Relaxed structures: HfPtCuIn

The In and Hf atoms of HfPtCuIn were arranged in different patterns on the sites that they share. All patterns used one cell of 16 atoms with 8 of these sites, and the atoms and the lattice relaxed.

HfPtCuIn (P42/mmc), relaxed in r2SCAN (VASP):
{"group": "P4_2/mmc", "cell": {"a": 4.451, "c": 6.956}, "sites": [["Cu", "2c", 0, 0.5, 0], ["Hf", "2f", 0.5, 0.5, 0.25], ["In", "2e", 0, 0, 0.25], ["Pt", "2d", 0, 0.5, 0.5]]}

HfPtCuIn (P42/mmc), relaxed in PBEsol (VASP):
{"group": "P4_2/mmc", "cell": {"a": 4.416, "c": 6.944}, "sites": [["Cu", "2c", 0, 0.5, 0], ["Hf", "2f", 0.5, 0.5, 0.25], ["In", "2e", 0, 0, 0.25], ["Pt", "2d", 0, 0.5, 0.5]]}

HfPtCuIn (P4222), relaxed in PBEsol (VASP):
{"group": "P4_222", "cell": {"a": 6.531, "c": 6.462}, "sites": [["Cu", "4o", 0.2508, 0.2508, 0.75], ["Hf", "2a", 0, 0, 0], ["Hf", "2d", 0, 0.5, 0.5], ["In", "2b", 0.5, 0.5, 0], ["In", "2c", 0, 0.5, 0], ["Pt", "4n", 0.2287, 0.2287, 0.25]]}

HfPtCuIn (P4/nmm), relaxed in r2SCAN (VASP):
{"group": "P4/nmm", "origin": 2, "cell": {"a": 4.758, "c": 6.276}, "sites": [["Cu", "2c", 0.25, 0.25, 0.2511], ["Hf", "2a", 0.25, 0.75, 0], ["In", "2b", 0.25, 0.75, 0.5], ["Pt", "2c", 0.25, 0.25, 0.7975]]}

HfPtCuIn (P4/nmm), relaxed in PBEsol (VASP):
{"group": "P4/nmm", "origin": 2, "cell": {"a": 4.739, "c": 6.208}, "sites": [["Cu", "2c", 0.25, 0.25, 0.2503], ["Hf", "2a", 0.25, 0.75, 0], ["In", "2b", 0.25, 0.75, 0.5], ["Pt", "2c", 0.25, 0.25, 0.7957]]}
